Relaxed surfaces of TiNbMg2Hf4N8 (I4/mmm)

Miller indices refer to the conventional cell with roughly a = 6.3 Å, c = 8.8 Å. A slab's termination, or an adsorbate's site, needn't be the most stable one. Unless it was free, the lattice is the bulk crystal's, which may come from another functional.

A (110) slab (12 Hf, 6 Mg, 24 N, 3 Nb and 3 Ti atoms), relaxed in r2SCAN with the first 16 atoms held:
48
Lattice="6.2648 0 0 -0.0315 6.2647 0 0 0 26.1263" pbc="T T F"
N 3.117 3.132 11.941
N 0 0 11.989
N 3.132 0 11.965
Hf 1.558 1.566 11.965
Mg 4.691 1.566 11.965
N -0.016 3.132 11.965
Mg 1.543 4.699 11.965
Hf 4.675 4.699 11.965
Ti 0 0 14.185
Hf 3.132 0 14.185
N 1.518 1.526 14.185
N 4.708 1.549 14.185
Hf -0.016 3.132 14.185
Nb 3.117 3.132 14.185
N 1.526 4.715 14.185
N 4.715 4.739 14.185
N 0 0 7.518
N 3.132 0 7.526
Mg 4.681 1.576 7.515
N -0.016 3.132 7.526
Mg 1.552 4.689 7.515
Hf 1.558 1.566 7.603
N 3.117 3.132 7.563
Hf 4.676 4.699 7.603
Hf 3.132 0 9.735
N 1.6 1.608 9.703
Hf -0.016 3.132 9.735
Ti 3.117 3.132 9.747
N 4.634 4.657 9.703
Nb 0 0 9.757
N 4.671 1.586 9.774
N 1.563 4.678 9.774
N 0 0 16.34
N 3.132 0 16.422
Hf 1.551 1.558 16.407
Mg 4.687 1.57 16.367
N -0.016 3.132 16.422
N 3.117 3.132 16.41
Mg 1.546 4.695 16.367
Hf 4.683 4.706 16.407
Nb 0 0 18.417
Ti 3.117 3.132 18.419
Hf 3.132 0 18.54
Hf -0.016 3.132 18.54
N 4.676 1.581 18.609
N 1.557 4.684 18.609
N 1.598 1.606 18.716
N 4.635 4.659 18.716

A (001) slab (12 Hf, 6 Mg, 24 N, 3 Nb and 3 Ti atoms), relaxed in r2SCAN with the first 16 atoms held:
48
Lattice="6.2805 0 0 0 6.2805 0 0 0 26.1032" pbc="T T F"
N 3.14 3.14 11.919
N 0 0 12.032
N 3.14 0 11.975
Hf 1.57 1.57 11.975
Hf 4.71 1.57 11.975
N 0 3.14 11.975
Hf 1.57 4.71 11.975
Hf 4.71 4.71 11.975
Ti 0 0 14.185
Mg 3.14 0 14.185
N 1.553 1.553 14.185
N 4.727 1.553 14.185
Mg 0 3.14 14.185
Nb 3.14 3.14 14.185
N 1.553 4.727 14.185
N 4.727 4.727 14.185
N 0 0 7.353
N 3.14 3.14 7.492
N 3.14 0 7.552
N 0 3.14 7.552
Hf 1.559 1.559 7.68
Hf 4.721 1.559 7.68
Hf 1.559 4.721 7.68
Hf 4.721 4.721 7.68
Nb 0 0 9.733
Mg 3.14 0 9.79
N 1.595 1.595 9.751
N 4.686 1.595 9.751
Mg 0 3.14 9.79
Ti 3.14 3.14 9.784
N 1.595 4.686 9.751
N 4.686 4.686 9.751
N 0 0 16.346
N 3.14 0 16.359
Hf 1.569 1.569 16.403
Hf 4.711 1.569 16.403
N 0 3.14 16.359
Hf 1.569 4.711 16.403
Hf 4.711 4.711 16.403
N 3.14 3.14 16.45
Nb 0 0 18.444
Ti 3.14 3.14 18.455
N 1.571 1.571 18.599
N 4.71 1.571 18.599
N 1.571 4.71 18.599
N 4.71 4.71 18.599
Mg 3.14 0 18.687
Mg 0 3.14 18.687
